Relaxed structures from a DFT study of the (212) twin boundary in C11b MoSi2

They can include metastable forms and reference structures, such as a clean host or a free molecule. Learned potentials proposed many of the starting structures, and made any amorphous part.

One form of the boundary (36 Mo and 72 Si atoms), relaxed in r2SCAN:
108
Lattice="7.1594 0 0 1.4319 8.3261 0 0 0 24.7011" pbc="T T T"
Si 4.881 3.808 0.081
Mo 7.019 5.258 0.318
Si 2.017 6.728 0.553
Si 4.155 8.222 0.773
Mo 4.869 1.354 0.999
Si 7.017 2.805 1.231
Si 2.021 4.283 1.429
Mo 4.17 5.76 1.711
Si 6.318 7.203 1.905
Si 7.011 0.376 2.096
Mo 2.004 1.83 2.348
Si 4.164 3.323 2.604
Si 6.302 4.741 2.78
Mo 1.294 6.236 2.91
Si 3.419 7.698 3.252
Si 4.121 0.87 3.39
Mo 6.269 2.326 3.68
Si 1.23 3.82 3.89
Si 3.506 5.228 4.202
Mo 5.714 6.633 4.396
Si 7.871 8.027 4.528
Si 1.173 1.41 4.748
Mo 3.304 2.834 4.975
Si 6.455 4.403 5.387
Si 4.243 0.433 5.744
Si 3.646 7.135 5.822
Mo 1.513 5.612 5.853
Si 5.312 2.575 6.362
Mo 2.202 1.021 6.908
Si 1.527 8.012 6.867
Si 6.564 6.497 7.033
Mo 4.457 4.992 7.096
Si 2.233 3.548 7.358
Si 7.326 2.055 7.836
Mo 5.161 0.613 8.047
Si 4.422 7.427 8.242
Si 2.263 5.959 8.346
Mo 7.29 4.528 8.629
Si 5.118 3.091 8.864
Si 3.003 1.608 9.15
Mo 0.84 0.104 9.388
Si 7.304 6.971 9.534
Si 5.139 5.476 9.684
Mo 2.999 4.047 9.96
Si 0.845 2.588 10.226
Si 5.871 1.093 10.465
Mo 5.153 7.951 10.666
Si 2.997 6.484 10.883
Si 7.999 5.003 11.065
Mo 5.849 3.552 11.34
Si 3.711 2.097 11.577
Si 1.564 0.592 11.78
Mo 8.001 7.452 12.008
Si 5.861 6.007 12.214
Si 3.71 4.518 12.432
Mo 1.572 3.068 12.669
Si 6.574 1.599 12.903
Si 4.436 0.104 13.123
Mo 3.722 6.972 13.349
Si 1.574 5.521 13.581
Si 6.571 4.043 13.78
Mo 4.422 2.566 14.062
Si 2.274 1.124 14.255
Si 1.581 7.95 14.446
Mo 6.587 6.496 14.698
Si 4.427 5.003 14.955
Si 2.289 3.585 15.131
Mo 7.297 2.09 15.261
Si 5.173 0.629 15.603
Si 4.471 7.456 15.741
Mo 2.323 6 16.03
Si 7.362 4.506 16.241
Si 5.085 3.099 16.552
Mo 2.877 1.693 16.746
Si 0.72 0.299 16.879
Si 7.418 6.916 17.098
Mo 5.287 5.492 17.325
Si 2.137 3.924 17.738
Si 4.349 7.893 18.095
Si 4.945 1.191 18.173
Mo 7.078 2.714 18.204
Si 3.28 5.751 18.712
Si 7.064 0.314 19.217
Mo 6.389 7.305 19.259
Si 2.027 1.829 19.384
Mo 4.134 3.334 19.446
Si 6.358 4.778 19.708
Si 1.265 6.271 20.187
Mo 3.431 7.713 20.398
Si 4.17 0.899 20.592
Si 6.329 2.367 20.696
Mo 1.301 3.798 20.979
Si 3.473 5.235 21.214
Si 5.589 6.718 21.501
Mo 7.751 8.222 21.739
Si 1.287 1.355 21.885
Si 3.452 2.85 22.034
Mo 5.592 4.279 22.311
Si 7.746 5.738 22.577
Si 2.72 7.234 22.815
Mo 3.438 0.375 23.016
Si 5.594 1.842 23.234
Si 0.592 3.323 23.415
Mo 2.742 4.774 23.69
Si 4.88 6.229 23.928
Si 7.027 7.734 24.131
Mo 0.591 0.874 24.359
Si 2.73 2.319 24.564

One form of the boundary (72 Mo and 144 Si atoms), relaxed in r2SCAN:
216
Lattice="8.5913 8.3261 0 -5.7275 8.3261 0 0 0 24.7701" pbc="T T T"
Si -2.044 10.446 0.05
Si 5.105 10.456 0.073
Mo -1.34 3.584 0.315
Mo 0.091 11.897 0.302
Si 0.808 5.025 0.569
Si 2.245 13.353 0.576
Si -4.193 6.512 0.749
Si 2.964 6.512 0.747
Mo -2.032 7.982 0.965
Mo 5.098 7.967 0.954
Si 0.115 9.438 1.175
Si 7.247 9.45 1.164
Si 0.819 2.621 1.402
Si 2.25 10.938 1.417
Mo 2.977 4.077 1.653
Mo 4.389 12.404 1.653
Si 5.117 5.499 1.949
Si -2.053 5.503 1.961
Si 0.107 6.995 2.115
Si 1.528 15.32 2.102
Mo -4.916 8.468 2.23
Mo 2.236 8.451 2.26
Si -2.76 9.949 2.479
Si 4.407 9.965 2.5
Si -0.614 11.436 2.777
Si -2.122 3.131 2.917
Mo 1.537 12.873 3.02
Mo 0.117 4.53 3.078
Si 2.228 6.009 3.296
Si 3.658 14.325 3.282
Si 4.386 7.447 3.402
Si -2.795 7.491 3.397
Mo 6.527 8.898 3.525
Mo -0.609 8.966 3.604
Si -0.044 2.022 3.675
Si 1.602 10.406 3.832
Si 2.414 3.582 4.113
Si 3.697 11.899 4.261
Mo -2.797 5.133 4.438
Mo 4.435 4.993 4.549
Si -0.626 6.508 4.643
Si 6.519 6.535 4.609
Si 2.873 16.372 4.71
Si 1.513 8.032 4.76
Mo -3.655 9.45 4.755
Mo 3.633 9.374 4.763
Si -0.424 10.903 5.298
Si 0.557 3.191 5.683
Mo 1.527 5.648 5.796
Si 3.646 7.15 5.831
Si -3.588 7.179 5.827
Mo 2.897 14.026 5.798
Si -1.578 8.777 5.876
Si 5.813 8.875 5.884
Si 0.749 12.713 6.247
Si -1.616 4.155 6.431
Mo -2.444 11.162 6.693
Mo 4.849 11.17 6.666
Si 2.655 9.731 6.919
Si 1.257 1.235 7.057
Si 0.678 7.983 7.11
Si 7.888 7.958 7.121
Mo -1.506 6.621 7.242
Mo 5.728 6.621 7.244
Si 3.535 5.222 7.446
Si 4.873 13.57 7.488
Si 2.729 12.128 7.72
Si 1.291 3.834 7.944
Mo -0.809 2.3 8.006
Mo 0.57 10.622 7.97
Si 5.592 9.186 8.248
Si -1.567 9.177 8.259
Si 3.465 7.678 8.413
Si -3.68 7.648 8.463
Mo 1.324 6.224 8.741
Mo 2.749 14.53 8.764
Si -0.833 4.74 8.861
Si 0.608 13.048 8.859
Si -1.524 11.633 9.055
Si 5.619 11.614 9.094
Mo -3.676 10.136 9.34
Mo 3.473 10.136 9.312
Si -0.114 0.328 9.603
Si 1.318 8.686 9.554
Si -0.809 7.179 9.761
Si 6.341 7.18 9.752
Mo 4.198 5.744 9.948
Mo -2.956 5.731 9.973
Si 2.07 4.272 10.285
Si 3.478 12.58 10.253
Si -0.116 2.784 10.438
Si 1.322 11.107 10.422
Mo -0.824 9.661 10.655
Mo 6.333 9.651 10.661
Si -2.964 8.191 10.914
Si 4.187 8.203 10.888
Si 2.046 6.714 11.114
Si 3.485 15.019 11.127
Mo -0.101 5.239 11.344
Mo 1.322 13.555 11.343
Si -2.241 3.783 11.596
Si -0.815 12.111 11.57
Si -2.956 10.62 11.822
Si 4.195 10.621 11.81
Mo 0.628 0.85 12.011
Mo 2.055 9.18 12.012
Si -0.098 7.711 12.241
Si 7.058 7.704 12.234
Si 4.907 6.206 12.435
Si -2.241 6.196 12.458
Mo 2.773 4.755 12.687
Mo 4.204 13.069 12.7
Si 0.619 3.299 12.961
Si 2.056 11.627 12.954
Si -0.1 10.14 13.132
Si 7.056 10.14 13.134
Mo -2.234 8.685 13.339
Mo 4.896 8.671 13.351
Si -4.384 7.202 13.549
Si 2.748 7.215 13.56
Si 0.613 5.714 13.802
Si 2.045 14.032 13.787
Mo -1.525 4.249 14.038
Mo -0.113 12.575 14.038
Si 4.916 11.149 14.346
Si -2.254 11.153 14.334
Si 1.336 1.333 14.487
Si 2.757 9.657 14.5
Mo 0.628 8.201 14.645
Mo 7.78 8.184 14.615
Si -1.543 6.687 14.885
Si 5.624 6.703 14.864
Si 3.478 5.217 15.162
Si 4.986 13.521 15.302
Mo 1.327 3.779 15.405
Mo 2.747 12.122 15.463
Si -0.794 2.328 15.667
Si 0.635 10.643 15.681
Si -1.522 9.205 15.787
Si 5.659 9.161 15.782
Mo -3.663 7.755 15.91
Mo 3.473 7.686 15.989
Si 2.907 14.63 16.06
Si 1.261 6.246 16.217
Si 0.45 13.07 16.498
Si -0.833 4.753 16.646
Mo 5.661 11.519 16.823
Mo -1.571 11.659 16.934
Si -3.656 10.117 16.994
Si 3.49 10.145 17.028
Si -0.009 0.281 17.095
Mo 6.518 7.203 17.14
Mo -0.769 7.278 17.148
Si 1.351 8.62 17.145
Si 3.288 5.749 17.683
Si 2.306 13.461 18.068
Mo -0.033 2.627 18.183
Si -0.783 9.503 18.216
Si 6.452 9.473 18.212
Mo 1.337 11.004 18.181
Si -2.949 7.777 18.269
Si 4.442 7.876 18.261
Si 2.115 3.939 18.632
Si 4.48 12.497 18.816
Mo -1.985 5.482 19.051
Mo 5.307 5.49 19.078
Si 0.209 6.922 19.304
Si 1.607 15.418 19.442
Si -5.025 8.694 19.506
Si 2.186 8.669 19.495
Mo -2.864 10.031 19.629
Mo 4.37 10.031 19.627
Si -0.671 11.431 19.831
Si -2.009 3.083 19.873
Si 0.135 4.524 20.105
Si 1.572 12.818 20.329
Mo 2.294 6.03 20.355
Mo 3.673 14.353 20.391
Si -2.728 7.467 20.633
Si 4.431 7.476 20.644
Si -0.601 8.974 20.798
Si 6.544 9.004 20.848
Mo 0.115 2.122 21.149
Mo 1.539 10.429 21.126
Si 2.256 3.605 21.244
Si 3.696 11.913 21.246
Si 4.388 5.019 21.44
Si -2.756 5.038 21.479
Mo -0.609 6.516 21.697
Mo 6.54 6.516 21.725
Si 1.546 7.966 21.939
Si 2.978 16.325 21.988
Si -3.478 9.472 22.137
Si 3.673 9.473 22.146
Mo -1.334 10.909 22.333
Mo 5.82 10.921 22.358
Si -0.614 4.072 22.638
Si 0.794 12.38 22.67
Si 1.542 5.545 22.807
Si 2.979 13.868 22.823
Mo -3.469 7.001 23.046
Mo 3.688 6.992 23.04
Si -1.323 8.449 23.273
Si 5.827 8.461 23.299
Si -0.621 1.634 23.512
Si 0.818 9.938 23.499
Mo 1.542 3.097 23.728
Mo 2.965 11.414 23.73
Si 3.679 4.541 23.955
Si 5.105 12.869 23.982
Si -1.331 6.032 24.195
Si 5.82 6.033 24.207
Mo 0.809 7.472 24.397
Mo 2.236 15.802 24.397
Si -4.194 8.948 24.619
Si 2.962 8.942 24.626

One form of the boundary (34 Mo and 68 Si atoms), relaxed in r2SCAN:
102
Lattice="7.1594 0 0 1.4319 8.3261 0 0 0 23.4498" pbc="T T T"
Mo 5.039 4.901 0.17
Si 7.198 6.358 0.404
Si 2.189 7.855 0.638
Mo 2.915 0.983 0.863
Si 5.046 2.43 1.076
Si 7.195 3.934 1.286
Mo 2.2 5.396 1.519
Si 4.334 6.861 1.775
Si 5.049 0.008 1.982
Mo 7.175 1.464 2.176
Si 2.173 2.913 2.383
Si 4.327 4.427 2.631
Mo 6.482 5.886 2.829
Si 1.486 7.355 3.151
Si 2.158 0.472 3.39
Mo 4.341 1.929 3.613
Si 6.448 3.422 3.714
Si 1.487 4.917 3.919
Mo 3.649 6.337 4.224
Si 5.768 7.813 4.455
Si 6.531 0.952 4.719
Mo 1.421 2.481 4.762
Si 3.474 3.852 5.022
Si 5.843 5.442 5.215
Mo 7.886 6.812 5.547
Si 3.695 1.424 6.057
Si 7.806 4.399 6.132
Mo 5.685 3.053 6.157
Si 3.005 7.233 6.672
Si 4.216 5.105 6.88
Si 1.903 2.48 7.187
Mo 7.155 0.931 7.252
Si 6.403 7.768 7.417
Mo 2.051 4.961 8.024
Si 7.113 3.437 8.242
Si 4.948 1.902 8.286
Mo 2.849 0.492 8.449
Si 2.034 7.35 8.862
Si 7.064 5.867 8.979
Mo 4.962 4.359 9.217
Si 2.855 2.942 9.423
Si 0.686 1.441 9.675
Mo 7.094 8.321 9.89
Si 4.946 6.858 10.02
Si 2.842 5.38 10.364
Mo 0.676 3.907 10.592
Si 5.673 2.451 10.772
Si 3.526 0.95 10.968
Mo 2.828 7.84 11.239
Si 7.821 6.381 11.462
Si 5.683 4.893 11.649
Mo 3.552 3.425 11.895
Si 1.394 1.968 12.129
Si 6.402 0.471 12.363
Mo 5.676 7.343 12.588
Si 3.545 5.896 12.801
Si 1.396 4.392 13.011
Mo 6.391 2.93 13.244
Si 4.258 1.465 13.5
Si 3.542 8.318 13.707
Mo 1.417 6.862 13.901
Si 6.418 5.414 14.108
Si 4.264 3.899 14.356
Mo 2.109 2.44 14.554
Si 7.105 0.971 14.876
Si 6.433 7.854 15.115
Mo 4.25 6.397 15.337
Si 2.144 4.904 15.439
Si 7.104 3.409 15.644
Mo 4.942 1.989 15.949
Si 2.823 0.514 16.18
Si 2.061 7.374 16.444
Mo 7.17 5.845 16.486
Si 5.118 4.474 16.747
Si 2.748 2.884 16.94
Mo 0.706 1.514 17.272
Si 4.896 6.903 17.782
Si 0.785 3.927 17.857
Mo 2.906 5.273 17.882
Si 5.587 1.093 18.397
Si 4.375 3.221 18.605
Si 6.688 5.846 18.911
Mo 1.437 7.395 18.977
Si 2.188 0.558 19.141
Mo 6.54 3.365 19.749
Si 1.479 4.889 19.967
Si 3.643 6.424 20.011
Mo 5.742 7.835 20.174
Si 6.558 0.977 20.587
Si 1.527 2.459 20.703
Mo 3.629 3.967 20.942
Si 5.736 5.384 21.148
Si 7.906 6.885 21.4
Mo 1.497 0.005 21.614
Si 3.646 1.468 21.745
Si 5.749 2.946 22.089
Mo 7.915 4.419 22.317
Si 2.918 5.875 22.497
Si 5.065 7.376 22.693
Mo 5.763 0.487 22.964
Si 0.77 1.945 23.187
Si 2.908 3.433 23.373

One form of the boundary (36 Mo and 72 Si atoms), relaxed in r2SCAN:
108
Lattice="7.1594 0 0 1.4319 8.3261 0 0 0 24.6562" pbc="T T T"
Mo 6.029 5.119 0.144
Si 8.184 6.584 0.346
Si 3.18 8.077 0.564
Mo 3.888 1.209 0.812
Si 6.034 2.657 1.03
Si 1.028 4.156 1.238
Mo 3.183 5.617 1.49
Si 5.314 7.078 1.735
Si 6.023 0.246 1.931
Mo 1.02 1.704 2.162
Si 3.16 3.134 2.404
Si 5.313 4.642 2.598
Mo 7.472 6.091 2.782
Si 2.45 7.59 3.018
Si 3.15 0.714 3.303
Mo 5.279 2.178 3.511
Si 7.465 3.619 3.694
Si 2.492 5.146 3.919
Mo 4.589 6.595 4.17
Si 6.755 8.045 4.38
Si 0.263 1.198 4.738
Mo 2.474 2.628 4.978
Si 4.538 4.116 5.098
Si 6.708 5.66 5.134
Mo 1.726 7.096 5.366
Si 2.367 0.119 5.894
Si 4.66 1.644 5.949
Mo 6.76 3.178 6.111
Si 1.529 4.7 6.116
Mo 5.315 5.222 7.211
Si 7.377 6.637 7.242
Si 3.298 3.725 7.355
Si 1.284 2.101 7.488
Si 3.009 6.367 7.627
Mo 6.102 0.711 7.775
Si 5.303 7.682 7.922
Mo 1.082 4.63 8.53
Si 6.118 3.19 8.644
Si 4.012 1.68 8.908
Mo 1.84 0.28 9.111
Si 8.361 7.111 9.371
Si 6.082 5.651 9.593
Mo 3.98 4.124 9.766
Si 1.837 2.694 10.008
Si 6.834 1.238 10.187
Mo 6.132 8.094 10.472
Si 3.975 6.632 10.653
Si 1.842 5.137 10.897
Mo 6.839 3.683 11.142
Si 4.694 2.238 11.331
Si 2.567 0.739 11.543
Mo 1.847 7.613 11.8
Si 6.858 6.151 12.034
Si 4.707 4.66 12.248
Mo 2.562 3.207 12.472
Si 0.407 1.742 12.675
Si 5.411 0.249 12.892
Mo 4.703 7.117 13.14
Si 2.557 5.67 13.359
Si 7.563 4.17 13.566
Mo 5.408 2.709 13.818
Si 3.277 1.248 14.063
Si 2.568 8.08 14.259
Mo 7.571 6.622 14.49
Si 5.432 5.192 14.733
Si 3.278 3.684 14.926
Mo 1.119 2.235 15.11
Si 6.142 0.736 15.346
Si 5.441 7.612 15.631
Mo 3.313 6.148 15.839
Si 1.126 4.708 16.023
Si 6.099 3.18 16.247
Mo 4.003 1.731 16.498
Si 1.836 0.281 16.708
Si 8.328 7.128 17.066
Mo 6.117 5.698 17.306
Si 4.053 4.21 17.426
Si 1.883 2.666 17.462
Mo 6.865 1.23 17.694
Si 6.224 8.207 18.222
Si 3.931 6.682 18.277
Si 7.062 3.627 18.444
Mo 1.831 5.148 18.439
Mo 3.276 3.105 19.539
Si 1.215 1.689 19.571
Si 5.293 4.602 19.683
Si 7.307 6.225 19.816
Si 5.582 1.959 19.955
Mo 2.489 7.615 20.103
Si 3.288 0.644 20.25
Mo 7.509 3.696 20.858
Si 2.473 5.136 20.973
Si 4.579 6.646 21.236
Mo 6.752 8.047 21.439
Si 0.23 1.215 21.699
Si 2.509 2.675 21.922
Mo 4.611 4.202 22.094
Si 6.754 5.632 22.336
Si 1.758 7.088 22.515
Mo 2.46 0.232 22.8
Si 4.616 1.694 22.981
Si 6.749 3.189 23.225
Mo 1.753 4.643 23.47
Si 3.897 6.088 23.659
Si 6.025 7.587 23.871
Mo 6.745 0.713 24.128
Si 1.733 2.175 24.362
Si 3.884 3.666 24.576

The cleaved cell (36 Mo and 72 Si atoms), relaxed in r2SCAN:
108
Lattice="7.1594 0 0 1.4319 8.3261 0 0 0 37.7011" pbc="T T F"
Si 3.611 6.948 6.584
Mo 1.529 5.557 6.82
Si 4.276 2.575 7.262
Mo 2.279 1.036 7.438
Si 1.567 7.914 7.668
Si 6.576 6.391 7.867
Mo 4.413 5.022 8.047
Si 2.194 3.588 8.124
Si 7.346 2.016 8.492
Mo 5.175 0.619 8.704
Si 4.479 7.489 8.861
Si 2.331 5.98 9.129
Mo 7.319 4.535 9.42
Si 5.215 3.095 9.514
Si 3.007 1.606 9.783
Mo 0.875 0.111 10.073
Si 7.319 6.981 10.264
Si 5.16 5.499 10.435
Mo 3.03 4.032 10.708
Si 0.878 2.579 10.929
Si 5.884 1.099 11.109
Mo 5.177 7.968 11.377
Si 3.031 6.492 11.602
Si 0.881 5.007 11.797
Mo 5.881 3.548 12.059
Si 3.745 2.097 12.268
Si 1.599 0.603 12.488
Mo 8.036 7.467 12.72
Si 5.891 6.015 12.921
Si 3.744 4.52 13.149
Mo 1.603 3.07 13.387
Si 6.602 1.603 13.599
Si 4.467 0.117 13.822
Mo 3.755 6.982 14.07
Si 1.608 5.527 14.293
Si 6.602 4.05 14.483
Mo 4.454 2.572 14.775
Si 2.306 1.13 14.963
Si 1.614 7.961 15.153
Mo 6.622 6.504 15.41
Si 4.459 5.01 15.665
Si 2.322 3.593 15.84
Mo 7.329 2.101 15.967
Si 5.205 0.637 16.303
Si 4.512 7.466 16.445
Mo 2.357 6.009 16.756
Si 7.393 4.512 16.946
Si 5.122 3.102 17.257
Mo 2.905 1.705 17.459
Si 0.739 0.323 17.589
Si 7.449 6.93 17.806
Mo 5.324 5.496 18.036
Si 2.163 3.93 18.461
Si 4.36 7.898 18.793
Si 4.965 1.193 18.881
Mo 7.112 2.7 18.907
Si 3.321 5.751 19.43
Si 7.083 0.319 19.945
Mo 6.406 7.309 19.962
Si 2.056 1.829 20.095
Mo 4.164 3.338 20.154
Si 6.382 4.777 20.419
Si 1.283 6.278 20.906
Mo 3.453 7.715 21.102
Si 4.193 0.904 21.303
Si 6.353 2.369 21.407
Mo 1.325 3.805 21.67
Si 3.498 5.24 21.928
Si 5.616 6.723 22.21
Mo 7.773 8.227 22.445
Si 1.312 1.359 22.595
Si 3.474 2.856 22.747
Mo 5.62 4.284 23.012
Si 7.769 5.744 23.296
Si 2.742 7.233 23.529
Mo 3.46 0.38 23.717
Si 5.617 1.849 23.942
Si 0.618 3.327 24.122
Mo 2.759 4.777 24.381
Si 4.904 6.234 24.628
Si 7.053 7.733 24.844
Mo 0.608 0.873 25.062
Si 2.752 2.324 25.272
Si 4.905 3.823 25.495
Mo 7.057 5.266 25.734
Si 2.038 6.726 25.997
Si 4.173 8.216 26.2
Mo 4.898 1.363 26.386
Si 7.037 2.822 26.643
Si 2.042 4.288 26.837
Mo 4.183 5.754 27.062
Si 6.304 7.22 27.316
Si 7.057 0.376 27.489
Mo 2.027 1.832 27.721
Si 4.176 3.324 27.975
Si 6.363 4.793 28.254
Mo 1.318 6.243 28.39
Si 4.194 0.905 28.831
Si 3.431 7.703 28.821
Mo 6.326 2.335 29.039
Si 1.333 3.731 29.296
Si 3.456 5.279 29.495
Mo 5.604 6.744 29.717
Si 7.773 8.168 29.838
Si 1.284 1.393 30.148
Mo 3.447 2.756 30.333
Si 5.464 4.296 30.545
Si 3.581 0.392 31.117

The cleaved cell (36 Mo and 72 Si atoms), relaxed in r2SCAN:
108
Lattice="7.1594 0 0 1.4319 8.3261 0 0 0 37.7011" pbc="T T F"
Si 3.638 6.975 6.75
Mo 1.556 5.583 6.987
Si 4.304 2.602 7.428
Mo 2.306 1.064 7.605
Si 1.594 7.94 7.834
Si 6.602 6.418 8.034
Mo 4.44 5.049 8.214
Si 2.221 3.614 8.291
Si 7.373 2.042 8.658
Mo 5.203 0.645 8.871
Si 4.506 7.515 9.027
Si 2.358 6.005 9.295
Mo 7.346 4.561 9.587
Si 5.242 3.12 9.681
Si 3.034 1.632 9.949
Mo 0.902 0.137 10.24
Si 7.345 7.007 10.431
Si 5.187 5.525 10.602
Mo 3.056 4.058 10.875
Si 0.904 2.605 11.096
Si 5.91 1.124 11.276
Mo 5.203 7.993 11.544
Si 3.057 6.517 11.768
Si 0.907 5.031 11.964
Mo 5.906 3.572 12.226
Si 3.771 2.122 12.435
Si 1.625 0.627 12.655
Mo 8.062 7.49 12.887
Si 5.917 6.039 13.088
Si 3.769 4.543 13.316
Mo 1.629 3.094 13.555
Si 6.627 1.626 13.765
Si 4.493 0.14 13.988
Mo 3.78 7.004 14.238
Si 1.634 5.55 14.462
Si 6.627 4.073 14.65
Mo 4.478 2.594 14.942
Si 2.331 1.153 15.13
Si 1.639 7.983 15.32
Mo 6.647 6.526 15.578
Si 4.483 5.03 15.834
Si 2.346 3.614 16.01
Mo 7.355 2.123 16.132
Si 5.231 0.658 16.47
Si 4.541 7.486 16.609
Mo 2.382 6.03 16.93
Si 7.417 4.529 17.113
Si 5.145 3.12 17.427
Mo 2.926 1.725 17.627
Si 0.753 0.353 17.759
Si 7.472 6.952 17.974
Mo 5.352 5.512 18.204
Si 2.18 3.945 18.642
Si 4.984 1.2 19.046
Si 4.366 7.912 18.956
Mo 7.133 2.705 19.074
Si 3.353 5.76 19.604
Si 7.096 0.328 20.123
Mo 6.417 7.315 20.128
Si 2.075 1.836 20.266
Mo 4.183 3.345 20.321
Si 6.397 4.783 20.591
Si 1.296 6.287 21.078
Mo 3.467 7.722 21.269
Si 4.211 0.912 21.468
Si 6.37 2.376 21.579
Mo 1.342 3.813 21.835
Si 3.514 5.247 22.098
Si 5.632 6.73 22.381
Mo 7.787 8.234 22.611
Si 1.327 1.368 22.768
Si 3.491 2.862 22.915
Mo 5.636 4.29 23.179
Si 7.783 5.751 23.469
Si 2.756 7.242 23.701
Mo 3.478 0.388 23.878
Si 5.633 1.853 24.12
Si 0.631 3.334 24.297
Mo 2.777 4.784 24.551
Si 4.92 6.238 24.8
Si 7.069 7.739 25.021
Mo 0.624 0.877 25.226
Si 2.769 2.335 25.438
Si 4.927 3.815 25.66
Mo 7.06 5.272 25.9
Si 2.043 6.736 26.164
Si 4.205 8.229 26.325
Mo 4.916 1.362 26.566
Si 7.053 2.827 26.829
Si 2.053 4.296 27.009
Mo 4.201 5.757 27.232
Si 6.341 7.226 27.509
Si 7.055 0.387 27.698
Mo 2.044 1.844 27.862
Si 4.197 3.301 28.136
Si 6.375 4.821 28.441
Mo 1.363 6.27 28.556
Si 3.535 7.741 28.738
Si 4.182 0.886 29.107
Mo 6.367 2.335 29.247
Si 1.355 3.747 29.452
Si 3.434 5.203 29.689
Mo 5.567 6.709 29.869
Si 7.691 8.138 30.121
Si 1.363 1.383 30.323
Mo 3.472 2.785 30.481
Si 5.533 4.298 30.722
Si 2.732 7.228 30.951
